Relaxed structures from a DFT study of the aqueous equilibrium C2H7O7P2⁻ ⇌ C2H6O7P2²⁻ + H⁺; ligand, in any protonation state: 1-hydroxyethane-1,1-diphosphonate

They can include metastable forms and fragments. Learned potentials proposed many of the starting structures.

A dissolved species (2 C, 6 H, 7 O and 2 P atoms, charge -2, singlet), relaxed in B3LYP-D4 in a continuum of water:
17
pbc="F F F"
O 0.581 -1.157 -2.473
P 0.948 -0.712 -1.09
O 2.206 0.118 -0.922
O 1.033 -2.031 -0.157
C -0.417 0.267 -0.287
C -1.746 -0.483 -0.301
O -0.612 1.483 -1.033
P 0.102 0.658 1.455
O -0.912 1.496 2.171
O 0.527 -0.652 2.085
O 1.405 1.591 1.204
H -2.033 -0.726 -1.336
H -1.679 -1.418 0.27
H -2.536 0.141 0.143
H 0.964 -1.747 0.797
H 0.206 2.005 -1.025
H 1.966 1.168 0.499

A dissolved species (2 C, 6 H, 7 O and 2 P atoms, charge -2, singlet), relaxed in B3LYP-D4 in a continuum of water:
17
pbc="F F F"
O -0.172 -2.493 0.397
P -1.113 -1.235 0.015
O -1.762 -0.681 1.266
O -1.998 -1.661 -1.116
C 0.124 0.042 -0.515
C -0.585 1.293 -1.038
O 0.932 -0.553 -1.545
P 1.217 0.411 0.946
O 2.233 1.461 0.611
O 1.723 -0.921 1.463
O 0.179 1.048 2.012
H 0.159 2.045 -1.346
H -1.204 1.037 -1.911
H -1.229 1.743 -0.27
H 1.534 0.125 -1.893
H -0.647 0.493 2.008
H 0.609 -2.153 0.917

A dissolved species (2 C, 6 H, 7 O and 2 P atoms, charge -2, singlet), relaxed in B3LYP-D4 in a continuum of water:
17
pbc="F F F"
O 2.635 0.835 0.582
P 1.61 -0.237 0.372
O 1.978 -1.405 -0.519
O 1.16 -0.78 1.826
C 0.012 0.453 -0.28
C -0.549 1.553 0.624
O 0.321 0.976 -1.583
P -1.195 -0.953 -0.43
O -0.467 -1.927 -1.498
O -2.482 -0.494 -1.047
O -1.245 -1.628 0.925
H 0.191 2.358 0.745
H -0.811 1.165 1.618
H -1.458 1.98 0.171
H 0.291 -1.259 1.735
H -0.494 1.335 -1.971
H 0.502 -1.974 -1.269

A dissolved species (2 C, 6 H, 7 O and 2 P atoms, charge -2, singlet), relaxed in B3LYP-D4 in a continuum of water:
17
pbc="F F F"
O 0.624 -1.893 1.814
P 1.156 -1.235 0.572
O 2.488 -0.548 0.611
O 1.294 -2.362 -0.605
C -0.154 -0.111 -0.125
C 0.351 0.578 -1.392
O -1.284 -0.928 -0.495
P -0.721 1.107 1.155
O 0.464 1.804 1.757
O -1.715 0.407 2.036
O -1.608 2.185 0.309
H 1.169 1.272 -1.159
H -0.466 1.142 -1.865
H 0.722 -0.165 -2.114
H -1.072 2.848 -0.156
H -1.767 -1.155 0.317
H 0.519 -2.945 -0.66

A dissolved species (2 C, 6 H, 7 O and 2 P atoms, charge -2, singlet), relaxed in B3LYP-D4 in a continuum of water:
17
pbc="F F F"
O 2.103 0.403 -1.599
P 1.787 0.013 -0.186
O 2.321 -1.28 0.364
O 2.345 1.246 0.73
C -0.045 0.096 0.129
C -0.619 1.41 -0.398
O -0.25 0.074 1.558
P -0.905 -1.383 -0.592
O -0.714 -2.52 0.374
O -0.538 -1.548 -2.035
O -2.482 -0.962 -0.594
H -1.671 1.509 -0.095
H -0.567 1.447 -1.494
H -0.059 2.265 0.006
H 2.304 1.057 1.682
H -0.124 -0.84 1.862
H -2.885 -0.987 0.289

A dissolved species with 12 outer waters (2 C, 30 H, 19 O and 2 P atoms, charge -2, singlet), relaxed in B3LYP-D4 in a continuum of water:
53
pbc="F F F"
O 0.87 -1.716 -1.824
P 1.066 -1.435 -0.36
O 2.234 -0.542 0.012
O 1.209 -2.854 0.394
C -0.452 -0.699 0.422
C -1.667 -1.613 0.255
O -0.784 0.54 -0.203
P -0.078 -0.467 2.225
O -1.204 0.236 2.935
O 0.355 -1.818 2.751
O 1.179 0.544 2.223
H -1.873 -1.762 -0.814
H -1.507 -2.593 0.721
H -2.547 -1.143 0.717
H 1.031 -2.73 1.365
H -0.098 1.25 -0.121
H 1.811 0.283 1.497
O -1.876 2.815 2.387
H -1.675 1.859 2.549
H -2.192 2.848 1.471
O -0.358 -5.03 -0.681
H -0.628 -4.578 -1.51
H 0.184 -4.352 -0.233
O -0.93 -3.415 -2.926
H -0.522 -3.738 -3.743
H -0.28 -2.765 -2.556
O 0.714 2.782 -0.355
H 0.922 3.097 0.554
H 1.551 2.476 -0.778
O 2.746 1.515 -1.693
H 2.66 0.757 -1.062
H 2.186 1.227 -2.456
O -1.759 -3.437 3.6
H -2.445 -2.739 3.662
H -0.969 -2.935 3.299
O 1.057 0.397 -3.579
H 0.163 0.783 -3.425
H 1.039 -0.413 -3.018
O 5.361 1.927 -2.418
H 4.416 1.793 -2.159
H 5.48 2.888 -2.422
O 0.865 3.349 2.351
H -0.12 3.322 2.396
H 1.101 2.405 2.463
O -1.493 1.247 -2.814
H -1.335 0.854 -1.927
H -1.431 2.215 -2.644
O -3.446 -1.15 3.63
H -3.682 -0.867 4.526
H -2.654 -0.607 3.391
O -1.118 3.908 -2.017
H -0.669 4.483 -2.655
H -0.407 3.601 -1.4

A dissolved species with 12 outer waters (2 C, 30 H, 19 O and 2 P atoms, charge -2, singlet), relaxed in B3LYP-D4 in a continuum of water:
53
pbc="F F F"
O -0.764 -2.414 -2.028
P -0.234 -1.79 -0.762
O 1.207 -1.313 -0.814
O -0.424 -2.849 0.424
C -1.268 -0.337 -0.219
C -2.716 -0.743 0.053
O -1.289 0.681 -1.224
P -0.497 0.318 1.335
O -1.228 1.52 1.867
O -0.325 -0.862 2.267
O 0.942 0.845 0.824
H -3.159 -1.2 -0.842
H -2.781 -1.46 0.882
H -3.301 0.15 0.317
H -0.334 -2.379 1.295
H -0.396 0.846 -1.612
H 1.367 0.155 0.257
O 1.12 0.842 -2.619
H 0.682 0.356 -3.357
H 1.438 0.115 -2.044
O -0.027 2.505 4.221
H -0.497 2.124 3.446
H 0.837 2.03 4.242
O -2.867 0.255 -3.516
H -3.146 -0.682 -3.418
H -2.39 0.442 -2.677
O -0.353 -0.801 -4.344
H -0.409 -1.453 -3.614
H -1.214 -0.335 -4.269
O 0.784 4.676 2.636
H 0.487 4.007 3.297
H 0.171 4.531 1.879
O 2.169 -1.282 3.286
H 2.637 -1.566 2.468
H 1.241 -1.15 2.977
O -3.268 -2.507 -3.113
H -2.378 -2.535 -2.685
H -3.159 -2.996 -3.943
O 0.765 -4.274 -3.383
H 0.233 -3.609 -2.89
H 1.171 -3.77 -4.104
O -0.977 3.912 0.594
H -0.513 3.748 -0.24
H -1.089 3.014 0.999
O 2.711 2.851 1.742
H 2.108 3.578 2.029
H 2.106 2.199 1.333
O 3.251 -2.081 0.831
H 3.371 -3.04 0.77
H 2.503 -1.877 0.218
O 2.523 1.34 4.117
H 2.457 0.405 3.806
H 2.723 1.86 3.306

A dissolved species with 12 outer waters (2 C, 30 H, 19 O and 2 P atoms, charge -2, singlet), relaxed in B3LYP-D4 in a continuum of water:
53
pbc="F F F"
O 0.512 -2.167 -2.798
P 0.936 -1.564 -1.487
O 2.014 -0.496 -1.546
O 1.382 -2.759 -0.519
C -0.509 -0.787 -0.608
C -1.619 -1.796 -0.321
O -1.071 0.242 -1.43
P 0.132 -0.085 0.981
O -0.952 0.567 1.798
O 0.915 -1.197 1.655
O 1.136 1.081 0.51
H -1.952 -2.263 -1.26
H -1.28 -2.584 0.364
H -2.476 -1.28 0.136
H 1.405 -2.432 0.417
H -0.383 0.788 -1.866
H 1.715 0.741 -0.218
O 0.901 1.552 -3.072
H 1.508 0.964 -2.571
H 0.574 0.976 -3.804
O -0.09 -2.005 4.123
H -1.039 -1.839 3.935
H 0.336 -1.798 3.261
O -2.73 2.439 -0.903
H -2.262 1.581 -0.985
H -2.491 2.752 0.001
O -2.635 -1.11 3.206
H -3.076 -0.568 3.877
H -2.1 -0.472 2.678
O 3.466 -0.803 2.497
H 2.516 -0.909 2.242
H 3.51 0.064 2.927
O 0.025 -0.404 -4.838
H 0.158 -1.085 -4.133
H -0.934 -0.366 -4.97
O -1.749 3.181 1.607
H -0.93 3.586 1.241
H -1.482 2.242 1.747
O -0.985 -4.454 -2.974
H -0.458 -3.624 -2.88
H -1.664 -4.384 -2.287
O 0.655 3.891 0.325
H 0.264 3.926 -0.582
H 0.913 2.953 0.424
O -0.569 3.745 -2.165
H -1.389 3.337 -1.802
H -0.056 2.985 -2.52
O 0.02 0.887 4.474
H 0.084 -0.082 4.588
H -0.332 0.957 3.563
O 4.422 -0.723 -0.156
H 3.584 -0.671 -0.666
H 4.132 -0.729 0.782

A dissolved species with 12 outer waters (2 C, 30 H, 19 O and 2 P atoms, charge -2, singlet), relaxed in B3LYP-D4 in a continuum of water:
53
pbc="F F F"
O 0.282 2.393 -0.841
P 0.478 1.342 0.215
O 1.48 0.242 -0.08
O 0.94 2.106 1.55
C -1.149 0.583 0.715
C -2.155 1.703 0.997
O -0.966 -0.131 1.95
P -1.84 -0.598 -0.549
O -1.069 -1.897 -0.487
O -1.931 0.065 -1.902
O -3.344 -0.852 -0.063
H -3.057 1.279 1.459
H -2.443 2.216 0.072
H -1.722 2.439 1.689
H 1.326 1.523 2.275
H -0.248 -0.801 1.878
H -3.399 -1.282 0.841
O 3.85 0.849 -1.286
H 3.019 0.609 -0.806
H 4.524 0.925 -0.595
O 1.361 -2.086 -1.597
H 0.417 -2.126 -1.295
H 1.639 -1.256 -1.157
O 1.414 -1.598 1.901
H 1.595 -2.501 1.556
H 1.576 -1.004 1.127
O -1.439 -3.794 1.393
H -1.25 -3.112 0.695
H -0.645 -3.803 1.949
O -3.158 -1.862 2.42
H -2.458 -1.187 2.547
H -2.636 -2.665 2.183
O -1.855 2.763 -2.537
H -2.092 1.82 -2.418
H -1.067 2.814 -1.952
O 2.936 4.114 0.932
H 2.946 3.957 -0.039
H 2.263 3.479 1.245
O 2.692 3.366 -1.793
H 3.216 2.538 -1.718
H 1.784 3.069 -1.546
O 2.004 -3.895 0.426
H 1.835 -3.328 -0.366
H 1.295 -4.556 0.407
O 0.194 -0.358 -3.649
H 0.722 -0.987 -3.12
H -0.572 -0.17 -3.061
O -3.988 -0.454 -3.637
H -3.261 -0.287 -2.991
H -4.767 -0.618 -3.085
O 1.946 0.583 3.474
H 1.886 -0.317 3.08
H 2.894 0.748 3.591

A dissolved species with 12 outer waters (2 C, 30 H, 19 O and 2 P atoms, charge -2, singlet), relaxed in B3LYP-D4 in a continuum of water:
53
pbc="F F F"
O 0.788 0.738 -1.966
P 0.644 1.095 -0.507
O 1.368 0.214 0.48
O 1.181 2.598 -0.35
C -1.145 1.208 -0.009
C -1.821 2.374 -0.734
O -1.195 1.504 1.399
P -2.097 -0.363 -0.321
O -1.431 -1.5 0.423
O -2.327 -0.564 -1.795
O -3.519 -0.058 0.346
H -2.893 2.403 -0.496
H -1.704 2.283 -1.821
H -1.366 3.321 -0.412
H 1.178 2.916 0.599
H -0.911 0.732 1.943
H -3.533 -0.122 1.348
O 4.26 -2.054 -0.987
H 5.005 -1.7 -0.478
H 3.537 -2.183 -0.321
O -3.516 -0.215 3.012
H -4.045 -0.961 3.333
H -2.583 -0.461 3.203
O 0.897 3.215 2.267
H 1.458 2.502 2.65
H 0.025 2.781 2.157
O -3.014 0.983 -3.88
H -3.589 1.701 -3.577
H -2.815 0.454 -3.064
O -0.082 -1.677 -3.011
H 0.417 -0.891 -2.698
H -0.986 -1.441 -2.704
O 1.734 -1.762 3.442
H 1.861 -2.515 4.038
H 1.919 -2.103 2.532
O 0.112 -3.379 -0.769
H 0.197 -2.925 -1.638
H -0.511 -2.773 -0.296
O -0.357 1.894 -4.202
H -1.3 1.625 -4.134
H 0.052 1.521 -3.388
O 2.491 0.98 2.797
H 2.13 0.722 1.911
H 2.305 0.192 3.339
O 2.153 -2.293 0.749
H 1.847 -1.357 0.604
H 1.487 -2.819 0.243
O -0.814 -0.796 2.921
H -0.967 -1.225 2.041
H 0.064 -1.123 3.223
O 3.327 -0.112 -2.809
H 2.452 0.191 -2.484
H 3.63 -0.777 -2.151

A dissolved species with 12 outer waters (2 C, 30 H, 19 O and 2 P atoms, charge -2, singlet), relaxed in B3LYP-D4 in a continuum of water:
53
pbc="F F F"
O 1.25 0.983 -1.104
P 0.997 0.938 0.383
O 1.835 0.005 1.222
O 1.204 2.436 0.951
C -0.793 0.61 0.716
C -1.671 1.693 0.089
O -0.989 0.674 2.139
P -1.313 -1.072 0.133
O -0.585 -2.107 0.958
O -1.189 -1.166 -1.364
O -2.878 -1.123 0.481
H -2.719 1.534 0.376
H -1.601 1.669 -1.006
H -1.359 2.686 0.439
H 1.587 2.429 1.868
H -0.442 -0.002 2.57
H -3.116 -1.267 1.454
O 3.677 2.171 -1.796
H 2.841 1.695 -1.582
H 3.745 2.126 -2.761
O 0.357 3.174 -2.593
H 0.559 2.33 -2.132
H 0.923 3.806 -2.108
O 0.463 -3.045 -2.462
H 0.829 -3.446 -1.641
H -0.195 -2.396 -2.111
O 2.413 -1.05 -2.585
H 1.946 -0.331 -2.104
H 1.746 -1.773 -2.647
O 1.415 -3.757 0.087
H 2.195 -3.155 0.07
H 0.689 -3.184 0.436
O 3.43 -1.817 -0.08
H 3.214 -1.591 -1.013
H 2.911 -1.152 0.432
O -4.865 0.178 -0.989
H -4.202 -0.288 -0.433
H -5.576 -0.468 -1.12
O 2.294 4.42 -0.796
H 2.919 3.788 -1.213
H 1.87 3.865 -0.111
O 2.34 1.735 3.32
H 2.353 0.917 2.773
H 3.27 1.992 3.414
O -2.942 0.076 -3.092
H -2.268 -0.354 -2.516
H -3.703 0.182 -2.485
O -3.48 -1.497 3.006
H -2.628 -1.872 3.35
H -4.135 -2.203 3.114
O -0.976 -2.37 3.598
H -0.767 -2.326 2.627
H -0.883 -3.303 3.84
